Relaxed crystal structures

Ba4Mn4MoO3(PO4)(P2O7)3 (P1), relaxed in r2SCAN+U:
{"group": "P1", "cell": {"a": 10.989, "b": 7.139, "c": 7.824, "alpha": 103.65, "beta": 86.57, "gamma": 93.26}, "sites": [["Ba", "1a", 0.1112, 0.2652, 0.4342], ["Ba", "1a", 0.6188, 0.3069, 0.4443], ["Ba", "1a", 0.3721, 0.7615, 0.577], ["Ba", "1a", 0.8738, 0.773, 0.548], ["Mn", "1a", 0.0868, 0.1528, 0.9003], ["Mn", "1a", 0.591, 0.1645, 0.8976], ["Mn", "1a", 0.3877, 0.9596, 0.125], ["Mn", "1a", 0.8841, 0.8984, 0.0903], ["P", "1a", 0.1291, 0.7087, 0.8768], ["P", "1a", 0.627, 0.7183, 0.9074], ["P", "1a", 0.3305, 0.3763, 0.0886], ["P", "1a", 0.8332, 0.3491, 0.0955], ["Mo", "1a", 0.1473, 0.7514, 0.2435], ["P", "1a", 0.6221, 0.8048, 0.2896], ["P", "1a", 0.3523, 0.2654, 0.7087], ["P", "1a", 0.8499, 0.2764, 0.7149], ["O", "1a", 0.0146, 0.9143, 0.2711], ["O", "1a", 0.5168, 0.9418, 0.3102], ["O", "1a", 0.4592, 0.1369, 0.7096], ["O", "1a", 0.9634, 0.1562, 0.6984], ["O", "1a", 0.0281, 0.8501, 0.8664], ["O", "1a", 0.5296, 0.8711, 0.9147], ["O", "1a", 0.439, 0.2578, 0.111], ["O", "1a", 0.933, 0.2033, 0.0884], ["O", "1a", 0.1663, 0.5894, 0.699], ["O", "1a", 0.6016, 0.535, 0.7738], ["O", "1a", 0.3241, 0.573, 0.2152], ["O", "1a", 0.8445, 0.5287, 0.2366], ["O", "1a", 0.0842, 0.5836, 0.0081], ["O", "1a", 0.6126, 0.6622, 0.0973], ["O", "1a", 0.3501, 0.4216, 0.8964], ["O", "1a", 0.8461, 0.4137, 0.9093], ["O", "1a", 0.0899, 0.6173, 0.3917], ["O", "1a", 0.6056, 0.6811, 0.4229], ["O", "1a", 0.3715, 0.3725, 0.5638], ["O", "1a", 0.8596, 0.4028, 0.5846], ["O", "1a", 0.2128, 0.255, 0.096], ["O", "1a", 0.7079, 0.2445, 0.0997], ["O", "1a", 0.2375, 0.8331, 0.9716], ["O", "1a", 0.7544, 0.8106, 0.8929], ["O", "1a", 0.2314, 0.1481, 0.7038], ["O", "1a", 0.7337, 0.1461, 0.697], ["O", "1a", 0.2593, 0.946, 0.3302], ["O", "1a", 0.7441, 0.9184, 0.2982]]}

Ba4Mn4MoO3(PO4)(P2O7)3 (P1), relaxed in r2SCAN+U:
{"group": "P1", "cell": {"a": 10.923, "b": 7.246, "c": 7.777, "alpha": 103.39, "beta": 91.77, "gamma": 93.87}, "sites": [["Ba", "1a", 0.1112, 0.245, 0.4342], ["Ba", "1a", 0.5967, 0.2772, 0.4271], ["Ba", "1a", 0.3684, 0.7414, 0.5415], ["Ba", "1a", 0.8663, 0.7345, 0.5708], ["Mn", "1a", 0.0985, 0.1338, 0.9064], ["Mn", "1a", 0.6001, 0.1226, 0.895], ["Mn", "1a", 0.3743, 0.879, 0.082], ["Mn", "1a", 0.8738, 0.9256, 0.1145], ["P", "1a", 0.126, 0.6857, 0.8633], ["P", "1a", 0.6329, 0.69, 0.8946], ["P", "1a", 0.3612, 0.3188, 0.0991], ["P", "1a", 0.8585, 0.3535, 0.0852], ["Mo", "1a", 0.0987, 0.721, 0.2361], ["P", "1a", 0.6246, 0.7777, 0.2784], ["P", "1a", 0.3534, 0.2494, 0.7179], ["P", "1a", 0.8491, 0.2375, 0.7019], ["O", "1a", -0.0069, 0.9041, 0.3214], ["O", "1a", 0.5066, 0.8815, 0.2915], ["O", "1a", 0.4617, 0.1236, 0.6938], ["O", "1a", 0.9632, 0.1238, 0.6987], ["O", "1a", 0.0464, 0.8521, 0.9534], ["O", "1a", 0.5334, 0.8307, 0.8883], ["O", "1a", 0.4545, 0.1641, 0.0861], ["O", "1a", 0.9505, 0.2013, 0.0932], ["O", "1a", 0.0697, 0.5803, 0.6871], ["O", "1a", 0.6153, 0.509, 0.7559], ["O", "1a", 0.3984, 0.4885, 0.2436], ["O", "1a", 0.9007, 0.5422, 0.2092], ["O", "1a", 0.1254, 0.5528, -0.0041], ["O", "1a", 0.6223, 0.636, 0.0845], ["O", "1a", 0.3697, 0.3855, 0.9143], ["O", "1a", 0.8618, 0.3928, 0.8898], ["O", "1a", 0.1467, 0.5806, 0.3747], ["O", "1a", 0.6347, 0.657, 0.4123], ["O", "1a", 0.3522, 0.3732, 0.5864], ["O", "1a", 0.845, 0.3441, 0.5568], ["O", "1a", 0.2328, 0.226, 0.1067], ["O", "1a", 0.7296, 0.2711, 0.1073], ["O", "1a", 0.2575, 0.7725, 0.8562], ["O", "1a", 0.7597, 0.7967, 0.8974], ["O", "1a", 0.231, 0.1299, 0.7084], ["O", "1a", 0.7321, 0.1099, 0.7019], ["O", "1a", 0.2416, 0.8836, 0.2665], ["O", "1a", 0.7346, 0.923, 0.293]]}

Ba4Mn4MoO3(PO4)(P2O7)3 (P1), relaxed in r2SCAN+U:
{"group": "P1", "cell": {"a": 11.08, "b": 7.087, "c": 7.543, "alpha": 98.8, "beta": 90.23, "gamma": 96.21}, "sites": [["Ba", "1a", 0.1112, 0.2712, 0.4342], ["Ba", "1a", 0.6044, 0.2646, 0.4363], ["Ba", "1a", 0.3993, 0.7195, 0.5931], ["Ba", "1a", 0.8858, 0.7233, 0.5805], ["Mo", "1a", 0.0949, 0.1468, 0.9085], ["Mn", "1a", 0.5986, 0.1246, 0.9104], ["Mn", "1a", 0.3921, 0.8412, 0.1276], ["Mn", "1a", 0.9121, 0.8217, 0.118], ["Mn", "1a", 0.1479, 0.6541, 0.9126], ["P", "1a", 0.6488, 0.6705, 0.9165], ["P", "1a", 0.3587, 0.311, 0.1009], ["P", "1a", 0.8557, 0.3325, 0.0908], ["P", "1a", 0.1468, 0.7587, 0.3391], ["P", "1a", 0.6492, 0.7636, 0.3034], ["P", "1a", 0.3521, 0.2166, 0.7152], ["P", "1a", 0.8486, 0.2223, 0.7032], ["O", "1a", 0.0415, 0.8886, 0.3372], ["O", "1a", 0.542, 0.8842, 0.3123], ["O", "1a", 0.4613, 0.1017, 0.7036], ["O", "1a", 0.9528, 0.095, 0.7077], ["O", "1a", 0.0511, 0.8679, 0.9224], ["O", "1a", 0.5602, 0.8217, 0.9054], ["O", "1a", 0.4503, 0.1646, 0.1135], ["O", "1a", 0.9575, 0.1999, 0.1053], ["O", "1a", 0.1097, 0.391, 0.8278], ["O", "1a", 0.6167, 0.485, 0.7922], ["O", "1a", 0.3836, 0.494, 0.2285], ["O", "1a", 0.8798, 0.5268, 0.2039], ["O", "1a", 0.1347, 0.6061, 0.1707], ["O", "1a", 0.6334, 0.6171, 0.1177], ["O", "1a", 0.3684, 0.3633, 0.9009], ["O", "1a", 0.8603, 0.3734, 0.8853], ["O", "1a", 0.1338, 0.6577, 0.5067], ["O", "1a", 0.6421, 0.6403, 0.4512], ["O", "1a", 0.3523, 0.3372, 0.5669], ["O", "1a", 0.8642, 0.3389, 0.5517], ["O", "1a", 0.2272, 0.2106, 0.1088], ["O", "1a", 0.7313, 0.2271, 0.1135], ["O", "1a", 0.2974, 0.7662, 0.9024], ["O", "1a", 0.7802, 0.7598, 0.9073], ["O", "1a", 0.2318, 0.0891, 0.7212], ["O", "1a", 0.7262, 0.1031, 0.698], ["O", "1a", 0.2705, 0.883, 0.3449], ["O", "1a", 0.7712, 0.8852, 0.3062]]}
